Relaxed structures from a DFT study of interstitial H in amorphous In-Zn oxide (In:Zn = 1:2)

They can include metastable forms and reference structures, such as a clean host or a free molecule. Learned potentials proposed many of the starting structures, and made any amorphous part.

A periodic cell (HIn24O84Zn48, charge +1), relaxed in r2SCAN:
157
Lattice="12.5277 0 0 0 12.5277 0 0 0 12.5277" pbc="T T T"
Zn 10.416 2.343 0.02
Zn 0.11 5.401 0.032
Zn 2.941 10.434 0.126
In 5.245 0.993 0.18
O 10.791 11.749 0.212
O 9.101 6.392 0.399
Zn 4.567 7.929 0.43
O 5.397 3.161 0.546
O 6.569 8.476 0.533
O 1.605 12.095 0.676
O 7.298 1.121 0.803
O 9.063 3.553 0.808
O 1.303 6.924 0.845
O 11.076 8.972 0.888
O 7.956 10.859 1.088
In 3.096 2.973 1.235
Zn 12.305 12.446 1.302
O 11.325 1.599 1.639
Zn 5.229 5.668 1.738
In 7.174 3.113 1.776
O 11.724 4.966 1.771
Zn 9.699 5.161 1.817
In 0.402 8.729 1.9
Zn 10.262 10.545 1.872
O 4.051 1.135 2.019
Zn 12.434 3.206 1.987
O 3.708 10.573 2.017
H 4.564 11.033 2.016
O 7.011 5.176 2.073
O 4.301 7.4 2.247
Zn 7.568 9.059 2.181
Zn 2.507 12.463 2.322
O 1.49 2.258 2.428
O 3.639 4.652 2.358
In 7.794 0.014 2.479
O 12.234 10.796 2.539
In 2.422 6.399 2.559
O 9.239 9.446 3.144
O 2.017 8.439 3.262
Zn 3.928 8.958 3.34
O 6.012 12.105 3.301
O 9.662 12.149 3.251
O 8.45 2.13 3.375
Zn 7.593 6.261 3.507
In 10.47 1.583 3.631
O 9.652 5.918 3.608
O 5.9 3.005 3.712
O 12.021 7.703 3.704
O 6.874 8.029 3.658
Zn 10.114 7.899 3.828
In 11.902 5.492 3.885
In 4.803 1.24 3.99
O 11.784 3.217 4.105
Zn 4.279 4.143 4.136
O 1.845 12.455 4.147
O 1.453 5.478 4.173
In 1.121 1.968 4.506
In 12.43 11.272 4.515
Zn 9.232 10.798 4.603
O 3.285 2.571 4.913
Zn 0.991 8.328 4.93
Zn 5.836 11.002 4.855
O 4.378 9.726 5.036
O 11.715 0.633 5.119
In 7.606 3.099 5.056
O 4.255 5.792 5.118
O 7.386 5.262 5.269
Zn 7.534 8.671 5.328
O 9.294 7.826 5.643
O 4.604 12.44 5.589
O 1.124 10.121 5.67
O 7.572 10.67 5.658
In 2.848 11.299 5.719
Zn 2.433 5.756 5.842
O 10.73 10.541 5.79
O 11.381 5.48 5.967
In 9.29 5.739 6.147
O 9.389 3.487 6.216
In 5.815 6.148 6.348
Zn 11.49 3.495 6.365
O 6.733 1.89 6.46
O 0.786 2.697 6.474
O 1.483 7.34 6.559
Zn 10.99 12.198 6.848
O 6.418 8.091 6.852
Zn 4.736 9.028 6.91
Zn 10.158 9.011 6.897
In 2.84 2.689 6.99
Zn 5.374 0.622 7.187
Zn 12.365 6.6 7.211
O 2.209 0.482 7.291
O 2.798 4.764 7.502
O 3.295 10.131 7.526
O 9.326 0.258 7.58
In 7.853 11.388 7.687
Zn 9.216 2.182 7.757
Zn 6.246 3.106 7.922
Zn 2.294 8.341 8.002
O 4.526 2.156 8.083
O 6.026 5.037 8.07
O 8.744 6.449 8.118
O 11.41 8.152 8.12
O 11.179 2.486 8.223
O 8.764 9.608 8.218
O 12.437 11.77 8.161
In 0.455 1.389 8.33
O 4.1 7.508 8.313
O 5.937 11.699 8.326
Zn 7.574 8.034 8.511
O 12.149 5.341 8.716
In 2.042 11.333 8.668
Zn 4.171 5.519 8.774
Zn 12.073 9.863 8.833
O 7.877 2.904 9.005
Zn 1.471 4.904 9.008
Zn 7.918 4.935 9.129
O 1.764 2.883 9.349
O 1.367 9.355 9.42
In 10.62 6.725 9.544
Zn 11.203 3.762 9.675
In 3.809 2.221 10.036
Zn 4.591 8.214 10.019
Zn 5.138 12.026 10.04
O 3.17 12.416 10.014
O 9.727 4.903 10.091
Zn 9.261 9.878 10.124
O 2.257 6.32 10.165
O 6.509 8.437 10.205
O 4.245 4.248 10.278
O 11.055 10.612 10.302
Zn 7.743 1.625 10.45
O 0.309 0.909 10.564
O 5.833 1.31 10.639
Zn 11.105 0.04 10.717
O 9.307 8.022 10.728
O 7.99 11.226 10.734
O 7.229 5.254 10.989
O 9.507 1.197 11.178
Zn 0.896 2.812 11.194
In 1.445 7.928 11.236
O 12.005 6.898 11.268
Zn 1.955 0.299 11.506
O 11.688 3.56 11.594
Zn 5.652 4.42 11.628
Zn 3.079 5.294 11.6
O 3.588 8.809 11.552
In 7.527 7.188 11.674
Zn 8.988 4.679 11.803
In 6.647 10.24 11.947
O 3.226 1.752 11.989
Zn 11.828 10.18 12.02
O 4.953 11.446 11.996
Zn 8.863 12.167 12.268
O 1.762 4.119 12.44
O 4.718 6.06 12.357
Zn 10.5 7.549 12.356
O 1.098 9.587 12.475

A periodic cell (HIn24O84Zn48, charge +1), relaxed in HSE06:
157
Lattice="12.5277 0 0 0 12.5277 0 0 0 12.5277" pbc="T T T"
Zn 10.414 2.352 0.025
Zn 0.116 5.393 0.037
In 5.252 1.023 0.177
Zn 2.883 10.407 0.16
O 10.798 11.741 0.219
O 9.082 6.408 0.402
Zn 4.584 7.923 0.432
O 5.401 3.176 0.547
O 6.586 8.488 0.513
O 1.614 12.084 0.667
O 7.285 1.139 0.833
O 9.055 3.56 0.799
O 1.296 6.918 0.852
O 11.061 8.96 0.903
O 7.96 10.875 1.124
In 3.099 2.976 1.235
Zn 12.307 12.432 1.303
O 11.329 1.593 1.644
Zn 5.216 5.658 1.737
In 7.174 3.118 1.78
O 11.736 4.955 1.781
Zn 9.716 5.162 1.803
In 0.379 8.709 1.903
Zn 10.263 10.543 1.892
O 4.06 1.149 2.018
Zn 12.441 3.189 2.006
O 3.71 10.568 2.007
H 4.554 11.038 1.986
O 6.993 5.158 2.087
O 4.289 7.396 2.248
Zn 7.585 9.045 2.186
Zn 2.503 12.502 2.312
O 1.507 2.244 2.433
O 3.625 4.647 2.362
In 7.79 0.032 2.49
In 2.42 6.401 2.549
O 12.229 10.79 2.548
O 2.002 8.436 3.241
O 9.246 9.443 3.16
Zn 3.904 8.966 3.329
O 6.022 12.133 3.317
O 9.643 12.163 3.261
O 8.469 2.147 3.381
Zn 7.616 6.238 3.503
In 10.476 1.579 3.625
O 9.668 5.913 3.595
O 6.895 8.005 3.648
O 5.907 2.993 3.722
O 12.021 7.694 3.702
Zn 10.115 7.89 3.838
In 11.909 5.49 3.883
In 4.802 1.246 3.987
O 11.8 3.202 4.099
Zn 4.274 4.132 4.134
O 1.846 12.459 4.146
O 1.453 5.503 4.165
In 1.128 1.956 4.508
In 12.434 11.275 4.511
Zn 9.24 10.8 4.607
O 3.283 2.565 4.921
Zn 0.996 8.328 4.92
Zn 5.825 11.013 4.851
O 4.372 9.731 5.027
O 11.714 0.623 5.101
In 7.617 3.086 5.055
O 4.268 5.766 5.14
O 7.413 5.241 5.269
Zn 7.533 8.653 5.321
O 9.292 7.807 5.649
O 1.134 10.13 5.638
O 7.564 10.656 5.645
O 4.59 12.45 5.581
In 2.848 11.302 5.713
Zn 2.438 5.769 5.843
O 10.737 10.535 5.794
O 11.38 5.473 5.956
O 9.397 3.479 6.211
In 9.3 5.726 6.152
In 5.844 6.117 6.326
Zn 11.499 3.485 6.36
O 6.731 1.906 6.457
O 0.793 2.678 6.468
O 1.472 7.344 6.56
O 6.396 8.059 6.826
Zn 11 12.19 6.85
Zn 4.703 8.991 6.885
Zn 10.144 9.003 6.9
In 2.836 2.689 6.988
Zn 5.365 0.638 7.176
Zn 12.348 6.608 7.206
O 2.209 0.489 7.306
O 2.782 4.755 7.5
O 3.286 10.141 7.51
O 9.32 0.245 7.557
In 7.852 11.384 7.649
Zn 9.226 2.171 7.746
Zn 6.247 3.101 7.932
Zn 2.281 8.348 8.008
O 4.513 2.165 8.087
O 6.019 5.033 8.052
O 8.746 6.433 8.104
O 11.398 8.157 8.131
O 11.194 2.475 8.229
O 8.737 9.611 8.205
O 12.451 11.782 8.169
In 0.469 1.391 8.343
O 4.08 7.522 8.327
O 5.975 11.747 8.33
Zn 7.557 8.017 8.484
O 12.145 5.352 8.714
Zn 4.173 5.517 8.748
In 2.057 11.34 8.664
Zn 12.083 9.868 8.851
O 7.893 2.906 8.997
Zn 1.467 4.91 9.007
Zn 7.927 4.934 9.134
O 1.762 2.883 9.358
O 1.374 9.371 9.427
In 10.627 6.726 9.549
Zn 11.196 3.77 9.672
In 3.807 2.238 10.036
Zn 4.59 8.227 10.033
Zn 5.16 12.06 10.045
O 3.179 12.406 10.013
O 9.732 4.919 10.101
Zn 9.245 9.871 10.105
O 2.233 6.327 10.181
O 6.508 8.399 10.179
O 4.24 4.258 10.27
O 11.041 10.611 10.303
Zn 7.754 1.639 10.447
O 0.316 0.908 10.57
O 5.837 1.35 10.644
Zn 11.113 0.038 10.712
O 9.316 8.018 10.717
O 7.993 11.198 10.776
O 7.225 5.274 10.985
O 9.508 1.188 11.188
Zn 0.896 2.812 11.2
In 1.436 7.923 11.245
O 12 6.902 11.273
Zn 1.971 0.306 11.501
O 11.692 3.558 11.591
Zn 5.645 4.439 11.621
Zn 3.073 5.294 11.593
In 7.536 7.21 11.645
O 3.58 8.818 11.573
Zn 8.969 4.708 11.808
O 3.234 1.764 11.983
Zn 11.797 10.162 12.026
In 6.654 10.281 12.012
O 4.998 11.49 12
Zn 8.888 12.152 12.272
O 1.769 4.111 12.45
O 4.706 6.059 12.363
Zn 10.491 7.548 12.352
O 1.064 9.56 12.482

A periodic cell (HIn24O84Zn48, charge +1), relaxed in r2SCAN:
157
Lattice="12.5277 0 0 0 12.5277 0 0 0 12.5277" pbc="T T T"
Zn 10.416 2.375 0.009
Zn 0.088 5.406 0.004
Zn 2.876 10.421 0.104
In 5.228 1.004 0.202
O 10.768 11.803 0.197
O 9.098 6.418 0.377
Zn 4.555 7.972 0.495
O 5.393 3.21 0.552
O 6.563 8.499 0.583
O 1.578 12.164 0.668
O 7.299 1.157 0.774
O 9.065 3.586 0.794
O 1.291 6.931 0.768
O 11.013 9.001 0.875
O 7.971 10.895 1.104
In 3.045 2.933 1.265
Zn 12.304 12.484 1.299
O 11.309 1.636 1.633
Zn 5.194 5.527 1.615
In 7.182 3.147 1.763
O 11.712 5.006 1.766
Zn 9.691 5.198 1.807
In 0.364 8.758 1.852
Zn 10.214 10.568 1.87
Zn 12.408 3.244 2.007
O 7.01 5.223 2.025
O 3.487 10.475 1.967
O 4.061 1.147 2.059
Zn 7.551 9.071 2.193
O 3.577 4.651 2.342
O 4.354 7.271 2.254
Zn 2.652 12.287 2.298
In 7.826 0.077 2.457
O 1.448 2.313 2.481
In 2.395 6.455 2.493
H 3.006 9.767 2.462
O 12.183 10.81 2.513
O 2.016 8.491 3.148
O 9.171 9.45 3.169
O 9.677 12.173 3.255
O 8.457 2.177 3.359
Zn 7.571 6.223 3.518
O 6.138 12.284 3.454
In 10.474 1.617 3.627
O 9.603 5.951 3.6
O 5.894 3.112 3.691
O 11.997 7.701 3.653
O 6.798 8.024 3.742
Zn 10.107 7.92 3.823
In 11.902 5.511 3.876
Zn 4.783 8.078 3.888
In 4.831 1.314 4.053
O 11.747 3.266 4.116
Zn 4.271 4.255 4.121
O 1.859 12.405 4.109
O 1.466 5.581 4.162
In 1.146 1.929 4.521
In 12.426 11.284 4.483
Zn 9.212 10.848 4.608
Zn 1.024 8.279 4.825
Zn 5.846 11.013 4.814
O 3.327 2.658 4.928
O 4.33 6.061 5.021
O 11.748 0.66 5.095
In 7.585 3.104 5.051
O 4.543 9.559 5.069
O 7.36 5.287 5.293
Zn 7.58 8.691 5.411
In 2.906 11.034 5.47
O 4.506 12.362 5.549
O 9.316 7.846 5.65
O 1.097 10.066 5.601
O 7.571 10.669 5.672
Zn 2.468 5.81 5.81
O 10.729 10.571 5.767
O 11.369 5.52 5.95
In 9.282 5.754 6.144
O 9.36 3.504 6.21
O 6.557 1.874 6.338
Zn 11.492 3.526 6.31
O 0.789 2.778 6.428
In 5.825 6.159 6.435
O 1.49 7.368 6.527
Zn 11.003 12.221 6.834
O 6.463 8.094 6.923
Zn 10.174 9.057 6.898
In 2.83 2.734 6.999
Zn 4.834 9.099 7.069
Zn 5.233 0.567 7.161
Zn 12.365 6.648 7.186
O 2.169 0.632 7.342
O 3.284 10.148 7.427
O 9.314 0.293 7.514
O 2.847 4.822 7.453
In 7.839 11.428 7.682
Zn 9.253 2.21 7.766
Zn 6.224 3.05 7.88
Zn 2.302 8.368 7.965
O 4.507 2.138 8.094
O 6.002 4.993 8.094
O 8.731 6.454 8.112
O 11.412 8.186 8.117
O 12.446 11.789 8.125
O 11.185 2.532 8.202
O 8.764 9.651 8.214
In 0.448 1.442 8.335
O 4.117 7.542 8.343
O 5.902 11.679 8.307
In 2.064 11.398 8.549
Zn 7.615 8.06 8.587
O 12.15 5.378 8.686
Zn 4.153 5.544 8.812
Zn 12.096 9.9 8.84
O 7.855 2.892 8.955
Zn 1.472 4.943 8.976
Zn 7.905 4.925 9.116
O 1.752 2.957 9.347
O 1.4 9.395 9.376
In 10.601 6.743 9.514
Zn 11.225 3.804 9.662
In 3.785 2.219 10.038
Zn 5.139 12.044 10.045
O 3.16 12.423 9.984
O 9.718 4.907 10.063
O 2.265 6.333 10.144
Zn 4.575 8.184 10.089
Zn 9.248 9.914 10.127
O 4.217 4.249 10.281
O 6.491 8.457 10.251
O 11.035 10.66 10.276
Zn 7.721 1.657 10.448
O 0.302 0.958 10.552
O 5.822 1.335 10.648
Zn 11.104 0.083 10.722
O 9.268 8.037 10.689
O 7.965 11.245 10.744
O 7.226 5.264 10.977
O 9.498 1.246 11.153
Zn 0.894 2.833 11.197
O 11.979 6.919 11.231
In 1.423 7.948 11.193
Zn 1.951 0.284 11.481
O 11.687 3.609 11.586
Zn 5.642 4.422 11.586
Zn 3.055 5.304 11.608
O 3.559 8.799 11.591
In 7.497 7.196 11.699
Zn 8.994 4.704 11.783
O 3.227 1.749 11.996
Zn 11.771 10.224 12.009
In 6.631 10.274 11.991
O 4.948 11.472 11.98
Zn 8.848 12.214 12.248
O 4.715 6.117 12.29
Zn 10.484 7.581 12.313
O 1.024 9.606 12.413
O 1.756 4.118 12.45

A periodic cell (HIn24O84Zn48, charge +1), relaxed in HSE06:
157
Lattice="12.5277 0 0 0 12.5277 0 0 0 12.5277" pbc="T T T"
Zn 10.415 2.389 0.013
Zn 0.089 5.397 0.01
Zn 2.793 10.383 0.137
In 5.235 1.044 0.192
O 10.773 11.793 0.206
O 9.068 6.439 0.386
Zn 4.565 7.964 0.494
O 5.41 3.225 0.552
O 6.574 8.515 0.561
O 1.589 12.136 0.645
O 7.29 1.164 0.806
O 9.059 3.595 0.789
O 1.287 6.919 0.773
O 10.994 8.985 0.896
O 7.968 10.909 1.155
In 3.033 2.932 1.267
Zn 12.312 12.467 1.296
O 11.315 1.628 1.631
Zn 5.183 5.511 1.609
In 7.187 3.147 1.769
O 11.714 5 1.776
Zn 9.699 5.203 1.797
In 0.34 8.729 1.855
Zn 10.216 10.568 1.892
O 4.057 1.155 2.043
Zn 12.406 3.232 2.027
O 3.473 10.453 1.969
O 6.991 5.198 2.052
Zn 7.566 9.064 2.197
O 3.566 4.639 2.345
O 4.343 7.26 2.254
Zn 2.663 12.279 2.282
In 7.813 0.093 2.482
O 1.454 2.307 2.49
In 2.395 6.451 2.485
H 2.989 9.753 2.465
O 12.182 10.802 2.519
O 2.001 8.483 3.119
O 9.178 9.442 3.186
O 9.658 12.185 3.264
O 8.47 2.183 3.366
Zn 7.585 6.207 3.519
O 6.127 12.295 3.46
In 10.481 1.609 3.614
O 9.608 5.949 3.591
O 5.898 3.081 3.71
O 11.995 7.687 3.652
O 6.806 8.011 3.73
Zn 10.109 7.908 3.835
In 11.907 5.508 3.874
Zn 4.801 8.076 3.874
In 4.807 1.306 4.031
O 11.741 3.257 4.104
Zn 4.273 4.235 4.115
O 1.878 12.401 4.105
O 1.465 5.603 4.154
In 1.151 1.912 4.518
In 12.442 11.282 4.475
Zn 9.232 10.843 4.612
Zn 1.03 8.272 4.809
Zn 5.846 11.026 4.823
O 3.327 2.644 4.932
O 4.34 6.033 5.035
O 11.761 0.648 5.063
In 7.594 3.086 5.053
O 4.542 9.56 5.057
O 7.384 5.261 5.291
Zn 7.579 8.679 5.404
In 2.92 11.026 5.455
O 4.5 12.373 5.545
O 1.118 10.068 5.563
O 9.312 7.83 5.657
O 7.573 10.66 5.657
Zn 2.47 5.823 5.811
O 10.746 10.564 5.769
O 11.368 5.517 5.938
In 9.292 5.74 6.145
O 9.369 3.498 6.202
Zn 11.498 3.516 6.297
O 6.609 1.885 6.376
O 0.793 2.764 6.406
In 5.853 6.124 6.408
O 1.479 7.373 6.527
Zn 11.024 12.212 6.83
O 6.442 8.06 6.889
Zn 10.161 9.051 6.902
In 2.82 2.735 6.992
Zn 4.792 9.044 7.042
Zn 5.247 0.595 7.147
Zn 12.348 6.657 7.18
O 2.163 0.662 7.379
O 2.829 4.814 7.45
O 3.277 10.166 7.411
O 9.325 0.28 7.497
In 7.847 11.432 7.643
Zn 9.259 2.2 7.749
Zn 6.232 3.054 7.907
Zn 2.281 8.383 7.968
O 4.499 2.16 8.086
O 5.994 4.999 8.079
O 8.736 6.441 8.097
O 11.404 8.195 8.127
O 12.465 11.799 8.131
O 11.198 2.527 8.208
O 8.737 9.655 8.202
O 5.951 11.742 8.31
In 0.453 1.45 8.361
O 4.088 7.561 8.355
In 2.083 11.415 8.546
Zn 7.596 8.044 8.552
O 12.143 5.396 8.685
Zn 4.151 5.546 8.787
Zn 12.108 9.911 8.859
O 7.882 2.906 8.957
Zn 1.464 4.948 8.973
Zn 7.919 4.932 9.124
O 1.743 2.964 9.36
O 1.407 9.415 9.384
In 10.609 6.752 9.52
Zn 11.213 3.819 9.657
In 3.782 2.236 10.027
Zn 5.171 12.084 10.047
O 3.178 12.427 9.978
O 9.725 4.936 10.08
Zn 4.57 8.203 10.1
Zn 9.227 9.912 10.111
O 2.243 6.337 10.156
O 6.488 8.407 10.209
O 4.211 4.258 10.27
O 11.02 10.657 10.278
Zn 7.737 1.678 10.448
O 0.306 0.956 10.561
O 5.83 1.388 10.648
Zn 11.109 0.076 10.727
O 9.277 8.037 10.684
O 7.968 11.217 10.803
O 7.222 5.286 10.975
O 9.499 1.239 11.168
Zn 0.891 2.837 11.204
O 11.972 6.924 11.239
In 1.413 7.935 11.2
Zn 1.972 0.3 11.471
O 11.687 3.61 11.581
Zn 5.635 4.439 11.575
Zn 3.048 5.299 11.599
O 3.546 8.807 11.609
In 7.502 7.223 11.665
Zn 8.973 4.737 11.793
O 3.232 1.772 11.985
Zn 11.729 10.198 12.017
O 4.996 11.532 11.978
In 6.632 10.328 12.075
O 4.701 6.111 12.296
Zn 10.47 7.577 12.313
Zn 8.865 12.21 12.266
O 0.978 9.566 12.418
O 1.759 4.112 12.461

A periodic cell (HIn24O84Zn48, charge +1), relaxed in r2SCAN:
157
Lattice="12.5277 0 0 0 12.5277 0 0 0 12.5277" pbc="T T T"
Zn 10.441 2.397 0.024
Zn 0.144 5.41 0.017
In 5.288 0.972 0.216
O 10.778 11.827 0.184
O 9.172 6.426 0.39
O 5.437 3.171 0.545
Zn 4.618 7.997 0.501
O 6.64 8.488 0.593
O 1.353 6.946 0.749
O 7.364 1.134 0.784
O 9.089 3.601 0.807
O 11.106 9.035 0.834
O 1.443 12.428 0.758
O 8.073 10.88 1.127
In 3.093 2.915 1.252
Zn 12.21 0.005 1.372
O 11.268 1.696 1.694
Zn 5.243 5.558 1.671
O 3.494 10.513 1.692
In 7.217 3.136 1.781
O 11.762 5.007 1.778
Zn 9.743 5.197 1.819
In 0.458 8.824 1.818
Zn 10.221 10.536 1.846
O 4.079 1.128 2.042
Zn 12.443 3.243 2.029
O 7.053 5.21 2.048
Zn 7.598 9.044 2.219
H 3.053 9.79 2.189
Zn 2.643 12.24 2.233
O 3.628 4.651 2.341
O 4.396 7.296 2.261
In 7.864 0.063 2.487
O 1.511 2.402 2.526
In 2.439 6.467 2.484
O 12.177 10.806 2.529
O 2.074 8.515 3.13
O 9.215 9.432 3.19
O 9.709 12.183 3.294
O 8.475 2.173 3.379
Zn 7.633 6.207 3.538
O 6.154 12.263 3.453
O 9.657 5.934 3.618
O 12.054 7.689 3.63
In 10.49 1.635 3.697
O 5.909 3.08 3.701
Zn 10.175 7.912 3.836
O 6.848 8.001 3.763
In 11.96 5.506 3.888
Zn 4.834 8.052 3.913
In 4.829 1.282 4.048
Zn 4.292 4.233 4.124
O 1.923 12.376 4.111
O 11.808 3.257 4.179
O 1.525 5.586 4.157
In 1.201 1.908 4.518
In 12.462 11.269 4.492
Zn 9.257 10.843 4.625
Zn 1.062 8.258 4.8
Zn 5.905 11.029 4.858
O 3.367 2.638 4.973
O 4.386 6.055 5.021
O 11.792 0.643 5.111
In 7.596 3.082 5.07
O 4.61 9.551 5.07
O 7.406 5.264 5.303
Zn 7.639 8.69 5.419
In 2.956 10.956 5.448
O 1.13 10.037 5.593
O 4.518 12.345 5.573
O 9.364 7.818 5.653
O 7.618 10.67 5.706
Zn 2.526 5.797 5.807
O 10.77 10.555 5.78
O 11.429 5.483 5.964
In 9.339 5.719 6.144
O 9.396 3.463 6.206
O 6.585 1.827 6.35
Zn 11.577 3.492 6.337
In 5.882 6.167 6.436
O 0.865 2.633 6.48
O 1.53 7.342 6.503
O 6.526 8.097 6.933
Zn 10.205 9.043 6.897
Zn 11.038 12.201 6.852
In 2.888 2.721 7.056
Zn 4.896 9.1 7.08
Zn 5.221 0.555 7.199
Zn 12.411 6.636 7.188
O 3.316 10.103 7.422
O 2.886 4.813 7.458
O 9.357 0.272 7.558
O 2.383 0.631 7.737
In 7.858 11.428 7.734
Zn 9.319 2.195 7.777
Zn 6.304 3.045 7.858
Zn 2.358 8.299 7.952
O 4.587 2.172 8.143
O 6.062 4.982 8.08
O 8.789 6.432 8.112
O 11.438 8.16 8.107
O 0.001 11.758 8.079
O 11.252 2.522 8.209
O 8.817 9.654 8.226
O 4.187 7.506 8.305
In 0.511 1.401 8.387
O 5.904 11.671 8.35
Zn 7.696 8.046 8.587
In 2.104 11.274 8.647
O 12.201 5.363 8.689
Zn 4.212 5.538 8.791
Zn 12.12 9.878 8.809
O 7.911 2.884 8.956
Zn 1.522 4.957 9.01
Zn 7.959 4.914 9.122
O 1.393 9.274 9.341
O 1.83 2.991 9.397
In 10.662 6.727 9.523
Zn 11.281 3.79 9.674
Zn 4.674 8.136 10.047
In 3.893 2.355 10.081
O 9.774 4.894 10.07
Zn 9.351 9.915 10.128
Zn 5.103 11.994 10.092
O 2.321 6.339 10.152
O 6.577 8.447 10.249
O 4.319 4.341 10.315
O 11.121 10.684 10.263
Zn 7.739 1.641 10.43
O 3.092 11.714 10.415
O 0.31 0.976 10.543
O 5.833 1.304 10.637
Zn 11.107 0.103 10.731
O 9.339 8.039 10.694
O 8.075 11.26 10.734
O 7.294 5.266 10.983
O 9.526 1.29 11.148
Zn 0.945 2.845 11.211
O 12.038 6.903 11.236
In 1.469 7.965 11.188
Zn 1.892 0.287 11.525
O 3.652 8.714 11.53
O 11.739 3.615 11.611
Zn 3.117 5.363 11.64
Zn 5.723 4.46 11.655
In 7.574 7.19 11.707
Zn 9.059 4.707 11.792
O 3.282 1.684 11.932
In 6.788 10.24 11.98
Zn 11.885 10.297 12.005
O 5.143 11.454 12.025
Zn 3.112 10.499 12.25
O 4.79 6.122 12.34
Zn 10.559 7.591 12.32
Zn 8.869 12.275 12.27
O 1.843 4.115 12.45
O 1.142 9.681 12.374

A periodic cell (HIn24O84Zn48, charge +1), relaxed in HSE06:
157
Lattice="12.5277 0 0 0 12.5277 0 0 0 12.5277" pbc="T T T"
Zn 10.438 2.411 0.026
Zn 0.149 5.408 0.024
In 5.288 1.011 0.206
O 10.777 11.813 0.2
O 9.153 6.451 0.397
O 5.46 3.182 0.542
Zn 4.627 7.971 0.496
O 6.65 8.495 0.57
O 1.447 12.418 0.739
O 7.355 1.132 0.81
O 9.083 3.612 0.802
O 1.359 6.937 0.754
O 11.112 9.023 0.854
O 8.051 10.887 1.185
In 3.075 2.913 1.256
Zn 12.218 0.002 1.366
O 11.268 1.692 1.693
Zn 5.232 5.532 1.67
O 3.487 10.504 1.683
In 7.225 3.132 1.784
O 11.768 5.005 1.789
Zn 9.753 5.205 1.81
In 0.46 8.812 1.813
Zn 10.236 10.535 1.867
O 4.074 1.139 2.025
Zn 12.436 3.235 2.052
O 7.037 5.182 2.075
Zn 7.614 9.041 2.22
H 3.046 9.785 2.177
Zn 2.643 12.236 2.216
O 3.615 4.633 2.348
O 4.39 7.279 2.262
In 7.85 0.076 2.511
O 1.51 2.394 2.537
In 2.44 6.46 2.479
O 12.187 10.804 2.536
O 2.071 8.506 3.105
O 9.231 9.424 3.198
O 9.69 12.195 3.301
O 8.485 2.179 3.383
Zn 7.648 6.193 3.537
O 6.142 12.279 3.46
O 9.665 5.935 3.61
O 12.06 7.678 3.628
In 10.494 1.628 3.684
O 5.909 3.049 3.722
O 6.854 7.992 3.746
Zn 10.184 7.901 3.845
In 11.967 5.508 3.886
Zn 4.847 8.062 3.891
In 4.8 1.275 4.027
Zn 4.291 4.21 4.125
O 1.942 12.376 4.109
O 11.804 3.248 4.171
O 1.525 5.601 4.15
In 1.203 1.892 4.516
In 12.477 11.267 4.486
Zn 9.278 10.836 4.622
Zn 1.072 8.256 4.784
Zn 5.899 11.044 4.862
O 3.359 2.619 4.981
O 4.394 6.022 5.037
O 11.801 0.632 5.08
In 7.603 3.064 5.07
O 4.604 9.557 5.056
O 7.43 5.24 5.299
Zn 7.637 8.678 5.407
In 2.966 10.963 5.445
O 1.152 10.042 5.559
O 4.515 12.361 5.576
O 9.36 7.805 5.657
O 7.619 10.661 5.686
Zn 2.528 5.809 5.809
O 10.786 10.55 5.781
O 11.427 5.477 5.952
In 9.348 5.707 6.144
O 9.402 3.46 6.199
Zn 11.577 3.478 6.325
O 6.645 1.838 6.394
In 5.91 6.132 6.408
O 0.865 2.604 6.471
O 1.518 7.345 6.502
Zn 11.054 12.194 6.848
O 6.505 8.065 6.895
Zn 10.191 9.038 6.899
Zn 4.852 9.044 7.045
In 2.876 2.714 7.053
Zn 5.249 0.584 7.189
Zn 12.392 6.644 7.18
O 3.309 10.12 7.412
O 9.363 0.26 7.544
O 2.866 4.798 7.454
In 7.862 11.43 7.689
O 2.381 0.654 7.794
Zn 9.316 2.187 7.763
Zn 6.311 3.052 7.889
Zn 2.336 8.312 7.953
O 4.576 2.193 8.138
O 6.056 4.99 8.067
O 8.793 6.421 8.095
O 11.428 8.17 8.114
O 0.017 11.767 8.086
O 11.259 2.518 8.212
O 8.791 9.661 8.216
O 4.16 7.519 8.308
In 0.512 1.407 8.41
O 5.948 11.725 8.357
Zn 7.68 8.033 8.549
O 12.195 5.382 8.688
In 2.115 11.281 8.651
Zn 4.209 5.536 8.761
Zn 12.126 9.887 8.829
O 7.932 2.897 8.969
Zn 1.514 4.963 9.008
Zn 7.973 4.924 9.131
O 1.395 9.288 9.349
O 1.818 3 9.409
In 10.674 6.739 9.53
Zn 11.269 3.806 9.667
Zn 4.68 8.141 10.047
In 3.882 2.378 10.069
O 9.781 4.926 10.084
Zn 9.322 9.92 10.119
Zn 5.12 12.017 10.097
O 2.301 6.344 10.161
O 6.581 8.399 10.205
O 4.316 4.351 10.302
O 11.104 10.681 10.271
Zn 7.743 1.652 10.433
O 3.098 11.7 10.417
O 0.307 0.976 10.55
O 5.829 1.334 10.637
Zn 11.105 0.096 10.74
O 9.357 8.044 10.69
O 8.063 11.233 10.801
O 7.292 5.295 10.984
O 9.522 1.278 11.166
Zn 0.938 2.85 11.219
O 12.038 6.912 11.243
In 1.468 7.959 11.194
Zn 1.906 0.299 11.511
O 3.655 8.706 11.535
O 11.736 3.616 11.605
Zn 5.719 4.478 11.643
Zn 3.107 5.356 11.63
In 7.592 7.223 11.672
Zn 9.043 4.742 11.801
O 3.284 1.709 11.917
Zn 11.866 10.279 12.013
O 5.147 11.496 12.036
In 6.772 10.291 12.069
Zn 3.095 10.485 12.244
Zn 10.556 7.596 12.321
Zn 8.879 12.271 12.295
O 4.77 6.102 12.354
O 1.128 9.659 12.372
O 1.842 4.109 12.463
